Relaxed crystal structures

Na2HfWO6 (R-3), relaxed in r2SCAN:
{"group": "R-3", "cell": {"a": 5.514, "c": 13.636}, "sites": [["Na", "6c", 0, 0, 0.2514], ["Hf", "3a", 0, 0, 0], ["W", "3b", 0, 0, 0.5], ["O", "18f", 0.0144, 0.4386, 0.2472]]}

Ba2TbWO6 (Fm-3m), relaxed in r2SCAN:
{"group": "Fm-3m", "cell": {"a": 8.425}, "sites": [["Ba", "8c", 0.25, 0.25, 0.25], ["Tb", "4a", 0, 0, 0], ["W", "4b", 0.5, 0.5, 0.5], ["O", "24e", 0.2669, 0, 0]]}
